Relaxed point defects in Mn5B3 (I4/mcm)

Each is one defect in a periodic cell, named by the atoms that it adds and removes. Nearby atoms may have rearranged, and its site needn't be the most stable one. Unless it was free, the lattice is the bulk crystal's, which may come from another functional.

One interstitial H atom (B24HMn40, net moment 69.7 μB), relaxed in r2SCAN with the lattice free:
65
Lattice="5.3845 5.3845 0 -5.3845 0 -10.1152 -21.5381 0 -20.2304" pbc="T T T"
Mn -25.198 0.947 -28.906
H -24.255 0.003 -27.815
Mn -23.312 0.947 -26.723
Mn -19.814 4.445 -26.723
Mn -21.561 0.003 -25.278
Mn -18.87 2.694 -25.278
B -18.232 4.75 -25.274
Mn -20.635 1.768 -23.822
Mn -17.104 3.621 -23.824
B -21.563 0.002 -22.757
B -18.869 2.696 -22.757
Mn -19.797 0.93 -21.692
Mn -17.104 1.77 -21.69
Mn -15.253 3.621 -21.69
Mn -16.176 0.004 -20.236
B -18.232 0.642 -20.24
B -15.539 2.057 -20.234
Mn -13.487 2.694 -20.236
B -16.818 3.335 -20.234
B -14.125 4.75 -20.24
Mn -14.41 0.927 -18.771
Mn -17.097 1.777 -18.771
Mn -15.26 3.614 -18.771
Mn -12.543 4.445 -18.791
B -16.164 0.003 -17.699
B -13.486 2.681 -17.699
Mn -12.562 0.927 -16.628
Mn -15.254 1.771 -16.628
Mn -11.712 3.614 -16.628
Mn -9.026 4.464 -16.628
Mn -10.796 0.004 -15.163
B -14.124 0.641 -15.166
B -11.433 2.057 -15.164
Mn -8.102 2.698 -15.163
B -10.155 3.335 -15.164
B -7.464 4.751 -15.166
Mn -12.561 0.929 -13.706
Mn -9.868 1.77 -13.709
Mn -6.338 3.624 -13.707
Mn -9.027 4.463 -13.706
B -10.794 0.005 -12.642
B -8.103 2.696 -12.642
Mn -9.027 0.929 -11.577
Mn -6.338 1.768 -11.577
Mn -4.481 3.624 -11.577
Mn -7.175 4.462 -11.576
Mn -5.411 0.003 -10.121
B -7.464 0.641 -10.117
B -4.776 2.062 -10.129
Mn -2.717 2.698 -10.121
B -6.043 3.329 -10.129
B -3.355 4.751 -10.117
Mn -6.334 1.771 -8.656
Mn -4.484 3.621 -8.656
Mn -1.793 4.464 -8.655
B -5.424 0.003 -7.584
B -2.717 2.71 -7.584
Mn -4.491 1.777 -6.513
Mn -0.95 3.621 -6.512
B -3.356 0.642 -5.044
B -0.658 2.062 -5.04
B 0.608 3.329 -5.04
Mn -1.791 0.93 -3.592
Mn 1.741 4.462 -3.592
Mn 3.593 4.463 -1.462
